Relaxed crystal structures

Cs2CdI2Cl2 (I4/mmm), relaxed in HSEsol:
{"group": "I4/mmm", "cell": {"a": 5.403, "c": 18.135}, "sites": [["Cs", "4e", 0, 0, 0.373], ["Cd", "2a", 0, 0, 0], ["I", "4e", 0, 0, 0.158], ["Cl", "4c", 0, 0.5, 0]]}

Cs2SnI2Cl2 (I4/mmm), relaxed in HSEsol:
{"group": "I4/mmm", "cell": {"a": 5.543, "c": 18.838}, "sites": [["Cs", "4e", 0, 0, 0.3698], ["Sn", "2a", 0, 0, 0], ["I", "4e", 0, 0, 0.1665], ["Cl", "4c", 0, 0.5, 0]]}

Cs2PdI2Cl4 (I4/mmm), relaxed in HSEsol:
{"group": "I4/mmm", "cell": {"a": 8.107, "c": 8.837}, "sites": [["Cs", "4d", 0, 0.5, 0.25], ["Pd", "2a", 0, 0, 0], ["I", "4e", 0, 0, 0.3439], ["Cl", "8h", 0.1992, 0.1992, 0]]}

Cs3Sb2I6Cl3 (P-3m1), relaxed in HSEsol:
{"group": "P-3m1", "cell": {"a": 8.133, "c": 9.813}, "sites": [["Cs", "1a", 0, 0, 0], ["Cs", "2d", "1/3", "2/3", 0.7013], ["Sb", "2d", "1/3", "2/3", 0.1635], ["Cl", "3e", 0.5, 0, 0], ["I", "6i", 0.1666, 0.8334, 0.3266]]}

Cs3Sb2I6Cl3 (C2/c), relaxed in HSEsol:
{"group": "C2/c", "cell": {"a": 14.154, "b": 8.146, "c": 19.543, "beta": 87.7}, "sites": [["Cs", "4e", 0, 0.0801, 0.25], ["Cs", "8f", 0.3275, 0.0315, 0.3965], ["Sb", "8f", 0.3369, 0.0281, 0.1675], ["Cl", "4e", 0, 0.5099, 0.25], ["Cl", "8f", 0.2358, 0.2476, 0.2571], ["I", "8f", 0.1769, 0.0323, 0.0841], ["I", "8f", 0.4297, 0.8043, 0.0748], ["I", "8f", 0.4205, 0.3048, 0.1017]]}

CsICl2 (R-3m), relaxed in HSEsol:
{"group": "R-3m", "cell": {"a": 6.238, "c": 12.276}, "sites": [["Cs", "3a", 0, 0, 0], ["I", "3b", 0, 0, 0.5], ["Cl", "6c", 0, 0, 0.2946]]}

ICl (P21/c), relaxed in HSEsol:
{"group": "P2_1/c", "cell": {"a": 13.245, "b": 4.358, "c": 11.648, "beta": 119.06}, "sites": [["I", "4e", 0.1793, 0.3552, 0.5734], ["I", "4e", 0.2836, 0.5819, 0.4218], ["Cl", "4e", 0.0933, 0.1583, 0.7086], ["Cl", "4e", 0.4463, 0.7833, 0.6071]]}

Cs2GeI2Cl2 (Fmm2), relaxed in HSEsol:
{"group": "Fmm2", "cell": {"a": 18.548, "b": 7.714, "c": 7.696}, "sites": [["Cs", "8d", 0.3691, 0, 0.01], ["Ge", "4a", 0, 0, 0.0242], ["I", "8d", 0.162, 0, 0.0104], ["Cl", "8c", 0, 0.2239, 0.2346]]}

Cs2SnI2Cl2 (Fmm2), relaxed in HSEsol:
{"group": "Fmm2", "cell": {"a": 7.888, "b": 18.827, "c": 7.837}, "sites": [["Cs", "8c", 0, 0.1303, 0], ["Sn", "4a", 0, 0, 0.5008], ["I", "8c", 0, 0.1666, 0.4985], ["Cl", "8d", 0.2367, 0, 0.26]]}

Cs2SnI2Cl2 (Pbam), relaxed in HSEsol:
{"group": "Pbam", "cell": {"a": 8.786, "b": 14.456, "c": 4.643}, "sites": [["Cs", "4h", 0.1067, 0.3021, 0.5], ["Sn", "2a", 0, 0, 0], ["I", "4h", 0.2368, 0.049, 0.5], ["Cl", "4g", 0.3945, 0.3176, 0]]}
